Relaxed structures: YAlC

In YAlC, every C atom was replaced by B, Si or Ge. Each began in the structure of YAlC, and the atoms and the lattice relaxed within its symmetry.

YAlC (Cmcm), relaxed in AM05 (VASP):
{"group": "Cmcm", "cell": {"a": 3.389, "b": 11.289, "c": 4.995}, "sites": [["Al", "4c", 0, 0.4291, 0.75], ["C", "4c", 0, 0.1741, 0.25], ["Y", "4c", 0, 0.1717, 0.75]]}

YAlC (Cmcm), relaxed in OFR2 (VASP):
{"group": "Cmcm", "cell": {"a": 3.401, "b": 11.348, "c": 5.016}, "sites": [["Al", "4c", 0, 0.43, 0.75], ["C", "4c", 0, 0.1732, 0.25], ["Y", "4c", 0, 0.1722, 0.75]]}

YAlC (Cmcm), relaxed in r2SCAN+D3(BJ) (our DFT code):
{"group": "Cmcm", "cell": {"a": 3.396, "b": 11.361, "c": 5.025}, "sites": [["Al", "4c", 0, 0.4295, 0.75], ["C", "4c", 0, 0.1721, 0.25], ["Y", "4c", 0, 0.1718, 0.75]]}

YAlB (Cmcm), relaxed in PBEsol (our DFT code):
{"group": "Cmcm", "cell": {"a": 3.757, "b": 10.843, "c": 5.027}, "sites": [["Al", "4c", 0, 0.4227, 0.75], ["B", "4c", 0, 0.1725, 0.25], ["Y", "4c", 0, 0.1521, 0.75]]}

YAlB (Cmcm), relaxed in AM05 (VASP):
{"group": "Cmcm", "cell": {"a": 3.762, "b": 10.819, "c": 5.017}, "sites": [["Al", "4c", 0, 0.4223, 0.75], ["B", "4c", 0, 0.1731, 0.25], ["Y", "4c", 0, 0.1515, 0.75]]}

YAlB (Cmcm), relaxed in OFR2 (VASP):
{"group": "Cmcm", "cell": {"a": 3.764, "b": 10.942, "c": 5.066}, "sites": [["Al", "4c", 0, 0.4237, 0.75], ["B", "4c", 0, 0.1706, 0.25], ["Y", "4c", 0, 0.1534, 0.75]]}

YAlB (Cmcm), relaxed in r2SCAN+D3(BJ) (our DFT code):
{"group": "Cmcm", "cell": {"a": 3.764, "b": 10.937, "c": 5.075}, "sites": [["Al", "4c", 0, 0.4232, 0.75], ["B", "4c", 0, 0.1685, 0.25], ["Y", "4c", 0, 0.1531, 0.75]]}

YAlB (Cmcm), relaxed in HSE06 (our DFT code):
{"group": "Cmcm", "cell": {"a": 3.77, "b": 10.968, "c": 5.08}, "sites": [["Al", "4c", 0, 0.4223, 0.75], ["B", "4c", 0, 0.1701, 0.25], ["Y", "4c", 0, 0.1532, 0.75]]}

YAlSi (Cmcm), unstable to distortion according to a learned potential, relaxed in r2SCAN (our DFT code):
{"group": "Cmcm", "cell": {"a": 4.183, "b": 11.076, "c": 5.694}, "sites": [["Al", "4c", 0, 0.444, 0.75], ["Si", "4c", 0, 0.1677, 0.25], ["Y", "4c", 0, 0.147, 0.75]]}

YAlSi (Cmcm), unstable to distortion according to a learned potential, relaxed in PBEsol (our DFT code):
{"group": "Cmcm", "cell": {"a": 4.185, "b": 10.828, "c": 5.589}, "sites": [["Al", "4c", 0, 0.4423, 0.75], ["Si", "4c", 0, 0.1728, 0.25], ["Y", "4c", 0, 0.1441, 0.75]]}

YAlSi (Cmcm), unstable to distortion according to a learned potential, relaxed in AM05 (VASP):
{"group": "Cmcm", "cell": {"a": 4.195, "b": 10.782, "c": 5.566}, "sites": [["Al", "4c", 0, 0.4407, 0.75], ["Si", "4c", 0, 0.1742, 0.25], ["Y", "4c", 0, 0.1427, 0.75]]}

YAlSi (Cmcm), unstable to distortion according to a learned potential, relaxed in r2SCAN+D3(BJ) (our DFT code):
{"group": "Cmcm", "cell": {"a": 4.173, "b": 10.984, "c": 5.651}, "sites": [["Al", "4c", 0, 0.4434, 0.75], ["Si", "4c", 0, 0.1686, 0.25], ["Y", "4c", 0, 0.1459, 0.75]]}

YAlSi (Cmcm), unstable to distortion according to a learned potential, relaxed in HSE06 (our DFT code):
{"group": "Cmcm", "cell": {"a": 4.171, "b": 11.061, "c": 5.679}, "sites": [["Al", "4c", 0, 0.444, 0.75], ["Si", "4c", 0, 0.1694, 0.25], ["Y", "4c", 0, 0.1468, 0.75]]}

YAlGe (Cmcm), unstable to distortion according to a learned potential, relaxed in r2SCAN (our DFT code):
{"group": "Cmcm", "cell": {"a": 4.191, "b": 11.229, "c": 5.751}, "sites": [["Al", "4c", 0, 0.4476, 0.75], ["Ge", "4c", 0, 0.1686, 0.25], ["Y", "4c", 0, 0.1482, 0.75]]}

YAlGe (Cmcm), unstable to distortion according to a learned potential, relaxed in PBEsol (our DFT code):
{"group": "Cmcm", "cell": {"a": 4.196, "b": 10.987, "c": 5.66}, "sites": [["Al", "4c", 0, 0.4464, 0.75], ["Ge", "4c", 0, 0.1729, 0.25], ["Y", "4c", 0, 0.1457, 0.75]]}

YAlGe (Cmcm), unstable to distortion according to a learned potential, relaxed in AM05 (VASP):
{"group": "Cmcm", "cell": {"a": 4.204, "b": 10.955, "c": 5.644}, "sites": [["Al", "4c", 0, 0.4451, 0.75], ["Ge", "4c", 0, 0.1738, 0.25], ["Y", "4c", 0, 0.1446, 0.75]]}

YAlGe (Cmcm), unstable to distortion according to a learned potential, relaxed in r2SCAN+D3(BJ) (our DFT code):
{"group": "Cmcm", "cell": {"a": 4.179, "b": 11.14, "c": 5.71}, "sites": [["Al", "4c", 0, 0.4471, 0.75], ["Ge", "4c", 0, 0.1693, 0.25], ["Y", "4c", 0, 0.1473, 0.75]]}

YAlGe (Cmcm), unstable to distortion according to a learned potential, relaxed in HSE06 (our DFT code):
{"group": "Cmcm", "cell": {"a": 4.199, "b": 11.191, "c": 5.732}, "sites": [["Al", "4c", 0, 0.4468, 0.75], ["Ge", "4c", 0, 0.1702, 0.25], ["Y", "4c", 0, 0.1473, 0.75]]}

YAlB (Cmcm), held on the lattice of YAlC, relaxed in r2SCAN (our DFT code):
{"group": "Cmcm", "cell": {"a": 3.405, "b": 11.437, "c": 5.048}, "sites": [["Al", "4c", 0, 0.429, 0.75], ["B", "4c", 0, 0.1749, 0.25], ["Y", "4c", 0, 0.16, 0.75]]}

YAlB (Cmcm), held on the lattice of YAlC, relaxed in PBEsol (our DFT code):
{"group": "Cmcm", "cell": {"a": 3.388, "b": 11.302, "c": 5.0}, "sites": [["Al", "4c", 0, 0.4289, 0.75], ["B", "4c", 0, 0.1784, 0.25], ["Y", "4c", 0, 0.1582, 0.75]]}

YAlB (Cmcm), held on the lattice of YAlC, relaxed in AM05 (VASP):
{"group": "Cmcm", "cell": {"a": 3.389, "b": 11.289, "c": 4.995}, "sites": [["Al", "4c", 0, 0.4287, 0.75], ["B", "4c", 0, 0.1792, 0.25], ["Y", "4c", 0, 0.1578, 0.75]]}

YAlB (Cmcm), held on the lattice of YAlC, relaxed in r2SCAN+D3(BJ) (our DFT code):
{"group": "Cmcm", "cell": {"a": 3.396, "b": 11.36, "c": 5.025}, "sites": [["Al", "4c", 0, 0.4291, 0.75], ["B", "4c", 0, 0.1752, 0.25], ["Y", "4c", 0, 0.1592, 0.75]]}

YAlB (Cmcm), held on the lattice of YAlC, relaxed in HSE06 (our DFT code):
{"group": "Cmcm", "cell": {"a": 3.394, "b": 11.424, "c": 5.034}, "sites": [["Al", "4c", 0, 0.4272, 0.75], ["B", "4c", 0, 0.1765, 0.25], ["Y", "4c", 0, 0.1595, 0.75]]}
